Relaxed surfaces of YGaAl (P63/mmc)

Miller indices refer to the conventional cell with roughly a = 4.3 Å, c = 15.4 Å. A slab's termination, or an adsorbate's site, needn't be the most stable one. Unless it was free, the lattice is the bulk crystal's, which may come from another functional.

A (0001) slab (4 Al, 4 Ga and 4 Y atoms), relaxed in r2SCAN with the first 6 atoms held:
12
Lattice="4.351 0 0 -2.1755 3.768 0 0 0 28.6726" pbc="T T F"
Y 0 0 11.434
Al 0 2.512 13.193
Ga 2.175 1.256 13.455
Y 0 0 15.217
Ga 0 2.512 16.98
Al 2.175 1.256 17.242
Y 0 0 7.739
Ga 2.175 1.256 9.304
Al 0 2.512 9.563
Y 0 0 19.012
Ga 0 2.512 20.541
Al 2.175 1.256 20.627

A (0001) slab (4 Al, 4 Ga and 4 Y atoms), relaxed in r2SCAN with the first 6 atoms held:
12
Lattice="4.351 0 0 -2.1755 3.768 0 0 0 28.6761" pbc="T T F"
Ga 2.175 1.256 11.437
Al 0 2.512 11.7
Y 0 0 13.459
Al 0 2.512 15.217
Ga 2.175 1.256 15.48
Y 0 0 17.242
Al 2.175 1.256 7.99
Ga 0 2.512 8.165
Y 0 0 9.67
Al 2.175 1.256 19.232
Ga 0 2.512 19.274
Y 0 0 20.954

A (10-13) slab (32 Al, 32 Ga and 32 Y atoms), relaxed in r2SCAN:
96
Lattice="4.351 0 0 0 37.7809 0 0 0 27.4723" pbc="T T F"
Y 0 6.452 7.8
Ga 2.175 4.485 7.929
Ga 2.175 8.752 8.097
Ga 2.175 17.91 8.31
Y 0 19.885 8.327
Y 2.175 1.076 8.477
Al 2.175 22.284 8.487
Al 0 3.388 8.644
Ga 0 36.909 8.691
Al 0 12.323 8.896
Y 2.175 14.421 9.064
Al 0 16.868 9.163
Al 2.175 31.483 9.254
Al 0 25.988 9.549
Y 0 33.507 9.498
Ga 2.175 11.196 9.731
Al 2.175 35.988 9.678
Y 2.175 28.042 9.815
Al 2.175 6.909 9.971
Ga 0 30.464 10.09
Y 0 9.087 10.219
Ga 2.175 24.743 10.201
Ga 2.175 20.494 10.467
Y 0 22.659 10.595
Ga 0 1.699 10.654
Y 2.175 3.847 10.961
Ga 0 6.164 11.04
Ga 0 15.058 11.035
Y 2.175 17.424 11.356
Al 0 19.663 11.477
Ga 2.175 34.113 11.532
Al 2.175 0.727 11.597
Y 0 36.371 11.796
Al 0 28.633 11.852
Y 0 12.166 12.031
Al 2.175 10.017 12.223
Al 2.175 14.516 12.28
Y 2.175 31.025 12.395
Al 2.175 23.501 12.641
Y 0 25.645 12.662
Al 0 33.493 12.72
Ga 2.175 28.041 12.999
Al 0 4.744 13.098
Y 2.175 6.956 13.097
Ga 0 9.31 13.384
Ga 0 18.221 13.536
Ga 0 22.487 13.581
Y 2.175 20.379 13.659
Y 0 1.618 13.814
Ga 2.175 3.777 13.936
Ga 2.175 37.291 13.891
Ga 2.175 12.687 14.089
Y 0 15.041 14.376
Al 2.175 17.253 14.375
Ga 0 31.737 14.473
Al 2.175 26.285 14.752
Y 2.175 34.133 14.81
Al 0 36.277 14.832
Y 0 28.753 15.077
Al 0 7.482 15.193
Al 0 11.98 15.249
Y 2.175 9.831 15.441
Al 2.175 31.145 15.62
Y 2.175 23.407 15.676
Al 0 21.27 15.875
Ga 0 25.665 15.94
Al 2.175 2.334 15.995
Y 0 4.573 16.117
Ga 2.175 6.939 16.437
Ga 2.175 15.833 16.432
Y 0 18.15 16.512
Ga 2.175 20.298 16.818
Y 2.175 37.119 16.878
Ga 0 1.503 17.005
Y 2.175 12.911 17.253
Ga 0 35.035 17.272
Ga 2.175 29.314 17.382
Al 0 15.089 17.501
Ga 0 10.801 17.742
Y 0 31.736 17.658
Al 0 23.79 17.794
Al 2.175 33.79 17.924
Y 2.175 26.271 17.974
Al 0 28.295 18.218
Al 2.175 5.13 18.309
Y 0 7.576 18.408
Al 2.175 9.674 18.576
Al 2.175 18.61 18.828
Ga 2.175 22.869 18.782
Y 0 20.921 18.995
Al 0 37.494 18.985
Y 2.175 2.112 19.145
Ga 0 4.088 19.162
Ga 0 13.245 19.376
Ga 0 17.513 19.543
Y 2.175 15.545 19.672

A (11-28) slab (32 Al, 32 Ga and 32 Y atoms), relaxed in r2SCAN:
96
Lattice="7.5361 0 0 0 23.0642 0 0 0 25.4937" pbc="T T F"
Al 5.044 1.639 7.93
Y 3.774 4.333 7.852
Y 3.685 10.098 7.858
Al 2.492 13.171 7.93
Y 3.762 15.865 7.852
Y 3.851 21.63 7.858
Ga 2.539 1.665 7.972
Ga 2.532 7.406 7.961
Al 5.036 7.429 7.951
Ga 4.997 13.197 7.972
Ga 5.004 18.938 7.961
Al 2.5 18.961 7.951
Y 0.024 2.64 9.078
Al 1.255 5.539 9.119
Y 0.059 8.399 9.108
Y 7.512 14.172 9.078
Al 6.281 17.072 9.119
Y 7.477 19.931 9.108
Ga 1.251 11.299 9.16
Ga 6.285 22.831 9.16
Ga 6.268 5.627 9.304
Al 6.263 11.401 9.286
Ga 1.268 17.159 9.304
Al 1.273 22.933 9.286
Al 5.057 3.734 10.524
Ga 5.036 9.487 10.479
Al 2.48 15.266 10.524
Ga 2.5 21.019 10.479
Ga 2.496 3.844 10.628
Ga 5.04 15.376 10.628
Y 3.807 0.853 10.722
Y 3.737 6.612 10.729
Al 2.482 9.603 10.655
Y 3.729 12.385 10.722
Y 3.799 18.144 10.729
Al 5.054 21.135 10.655
Al 1.255 2.036 11.903
Al 6.281 13.568 11.903
Ga 1.257 7.862 12.008
Al 6.279 7.905 12.031
Al 1.257 19.437 12.031
Ga 6.279 19.394 12.008
Ga 6.283 2.202 12.121
Y 0.037 4.985 12.063
Y 0.003 10.746 12.063
Ga 1.254 13.734 12.121
Y 7.499 16.518 12.063
Y 7.534 22.279 12.063
Y 3.731 3.305 13.431
Ga 5.022 6.088 13.373
Y 3.771 9.076 13.431
Y 3.805 14.837 13.431
Ga 2.515 17.62 13.373
Y 3.766 20.608 13.431
Ga 2.511 0.428 13.485
Al 5.025 0.385 13.463
Al 2.511 11.917 13.463
Ga 5.026 11.961 13.485
Al 2.513 6.254 13.591
Al 5.023 17.786 13.591
Y 0.031 1.678 14.765
Y 7.497 7.437 14.772
Al 6.251 10.22 14.839
Y 7.505 13.21 14.765
Y 0.039 18.969 14.772
Al 1.286 21.752 14.839
Ga 1.272 4.446 14.866
Ga 6.264 15.979 14.866
Al 6.248 4.556 14.97
Ga 1.268 10.335 15.015
Al 1.288 16.089 14.97
Ga 6.268 21.867 15.015
Ga 5.036 2.663 16.189
Al 2.495 8.422 16.208
Ga 2.5 14.195 16.189
Al 5.041 19.954 16.208
Ga 5.019 8.524 16.333
Ga 2.517 20.056 16.333
Al 2.513 2.751 16.375
Y 3.744 5.65 16.415
Y 3.827 11.423 16.386
Al 5.023 14.283 16.375
Y 3.792 17.182 16.415
Y 3.709 22.955 16.386
Ga 1.236 0.884 17.533
Al 6.268 0.862 17.542
Ga 1.229 6.625 17.522
Al 1.268 12.394 17.542
Ga 6.3 12.416 17.533
Ga 6.308 18.157 17.522
Y 7.53 3.957 17.641
Al 6.26 6.651 17.564
Y 7.453 9.724 17.636
Y 0.006 15.49 17.641
Al 1.276 18.183 17.564
Y 0.083 21.256 17.636

A (11-20) slab (20 Al, 20 Ga and 20 Y atoms), relaxed in r2SCAN with the first 12 atoms held:
60
Lattice="7.5361 0 0 0 15.135 0 0 0 24.0019" pbc="T T F"
Y 0 0 12.001
Ga 2.512 1.762 12.001
Al 5.024 2.025 12.001
Y 0 3.784 12.001
Al 5.024 5.543 12.001
Ga 2.512 5.805 12.001
Y 0 7.567 12.001
Ga 5.024 9.33 12.001
Al 2.512 9.592 12.001
Y 0 11.351 12.001
Al 2.512 13.11 12.001
Ga 5.024 13.373 12.001
Ga 2.459 2.093 7.493
Al 5.024 2.26 7.452
Al 5.024 5.308 7.452
Ga 2.459 5.474 7.493
Ga 5.077 9.661 7.493
Al 2.512 9.827 7.452
Al 2.512 12.875 7.452
Ga 5.077 13.042 7.493
Y 0 0 7.638
Y 0 7.567 7.638
Y 0.037 3.784 7.67
Y 7.499 11.351 7.67
Y 3.768 0 9.671
Y 3.768 7.567 9.671
Ga 6.237 1.784 9.751
Al 1.26 1.911 9.796
Al 1.26 5.657 9.796
Ga 6.237 5.783 9.751
Ga 1.299 9.352 9.751
Al 6.276 9.478 9.796
Al 6.276 13.224 9.796
Ga 1.299 13.351 9.751
Y 3.733 3.784 9.908
Y 3.803 11.351 9.908
Y 3.733 3.784 14.094
Y 3.803 11.351 14.094
Al 1.26 1.911 14.206
Al 1.26 5.657 14.206
Al 6.276 9.478 14.206
Al 6.276 13.224 14.206
Y 3.768 0 14.331
Ga 6.237 1.784 14.251
Ga 6.237 5.783 14.251
Y 3.768 7.567 14.331
Ga 1.299 9.352 14.251
Ga 1.299 13.351 14.251
Y 0.037 3.784 16.332
Y 7.499 11.351 16.332
Y 0 0 16.363
Y 0 7.567 16.363
Ga 2.459 2.093 16.509
Ga 2.459 5.474 16.509
Ga 5.077 9.661 16.509
Ga 5.077 13.042 16.509
Al 5.024 2.26 16.55
Al 5.024 5.308 16.55
Al 2.512 9.827 16.55
Al 2.512 12.875 16.55
